Relaxed surfaces of NiTi6N7 (P21/m)

Miller indices refer to the conventional cell with roughly a = 5.2 Å, b = 3.0 Å, c = 17.8 Å, beta = 89.8°. A slab's termination, or an adsorbate's site, needn't be the most stable one. Unless it was free, the lattice is the bulk crystal's, which may come from another functional.

A (001) slab (14 N, 2 Ni and 12 Ti atoms, net moment 2.3 μB), relaxed in r2SCAN with the first 12 atoms held:
28
Lattice="3.0082 0 0 0 5.2196 0 0 0 30.722" pbc="T T F"
Ti 0.752 1.302 12.621
Ti 2.256 3.921 12.637
N 2.256 0.435 13.829
N 0.752 3.044 13.826
Ti 2.256 2.176 15.026
Ti 0.752 4.786 15.028
N 0.752 1.306 16.261
N 2.256 3.914 16.26
Ti 2.256 0.434 17.494
Ti 0.752 3.044 17.496
N 2.256 2.175 18.695
N 0.752 4.784 18.693
Ni 0.752 0.869 7.36
Ni 2.256 4.319 7.368
N 2.256 3.894 9.149
N 0.752 1.317 9.152
Ti 2.256 0.426 10.056
Ti 0.752 3.032 10.073
N 2.256 2.169 11.419
N 0.752 4.788 11.419
Ti 0.752 1.305 19.933
Ti 2.256 3.916 19.935
N 2.256 0.435 21.05
N 0.752 3.045 21.051
Ti 2.256 2.182 22.594
Ti 0.752 4.791 22.595
N 0.752 1.31 23.337
N 2.256 3.919 23.338

A (102) slab (42 N, 6 Ni and 36 Ti atoms, net moment 4.5 μB), relaxed in r2SCAN:
84
Lattice="3.0082 0 0 0 20.6092 0 0 0 27.8255" pbc="T T F"
N 0.752 7.338 7.38
Ti 2.256 8.418 7.702
N 0.752 10.228 7.776
Ti 2.256 11.532 8.063
N 0.752 13.067 8.082
N 0.752 15.997 8.329
Ti 2.256 14.523 8.371
Ni 0.752 5.912 8.569
Ti 2.256 17.448 8.622
N 0.752 18.913 8.555
N 0.752 1.236 8.76
Ti 2.256 20.366 8.827
Ti 2.256 2.722 8.997
N 0.752 4.067 8.98
N 2.256 8.614 9.611
Ti 0.752 9.765 9.993
N 2.256 11.391 10.013
Ti 0.752 12.897 10.23
Ni 2.256 6.986 10.434
N 2.256 14.331 10.36
Ti 0.752 15.772 10.508
N 2.256 17.29 10.592
Ti 0.752 18.791 10.743
N 2.256 20.251 10.803
Ti 0.752 1.099 10.932
N 2.256 2.63 10.973
Ti 0.752 4.271 10.959
N 2.256 5.414 11.347
N 0.752 9.854 11.934
Ni 0.752 8.052 12.276
Ti 2.256 11.093 12.272
N 0.752 12.673 12.337
Ti 2.256 14.156 12.443
N 0.752 15.64 12.628
Ti 2.256 17.115 12.702
N 0.752 18.618 12.833
Ti 2.256 20.134 12.885
N 0.752 1.016 13.031
Ti 2.256 2.506 13.088
N 0.752 3.96 13.247
Ti 2.256 5.603 13.284
N 0.752 6.816 13.618
N 2.256 11.169 14.208
Ti 0.752 12.382 14.541
N 2.256 14.025 14.578
Ti 0.752 15.48 14.738
N 2.256 16.969 14.795
Ti 0.752 18.461 14.941
N 2.256 19.977 14.993
Ti 0.752 0.871 15.124
N 2.256 2.345 15.198
Ti 0.752 3.829 15.382
N 2.256 5.313 15.489
Ni 2.256 9.934 15.55
Ti 0.752 6.892 15.554
N 2.256 8.131 15.892
N 0.752 12.571 16.479
Ti 2.256 13.714 16.867
N 0.752 15.355 16.853
Ti 2.256 16.887 16.893
N 0.752 18.343 17.023
Ti 2.256 19.803 17.082
N 0.752 0.695 17.234
Ti 2.256 2.214 17.318
Ni 0.752 11 17.392
N 0.752 3.654 17.466
Ti 2.256 5.088 17.595
N 0.752 6.594 17.812
Ti 2.256 8.221 17.832
N 0.752 9.372 18.215
N 2.256 13.918 18.846
Ti 0.752 15.263 18.829
Ti 0.752 18.229 18.998
N 2.256 16.749 19.065
Ti 0.752 0.537 19.204
Ni 2.256 12.074 19.257
N 2.256 19.682 19.27
N 2.256 1.988 19.497
Ti 0.752 3.462 19.454
N 2.256 4.918 19.744
Ti 0.752 6.454 19.762
N 2.256 7.758 20.05
Ti 0.752 9.567 20.124
N 2.256 10.647 20.445
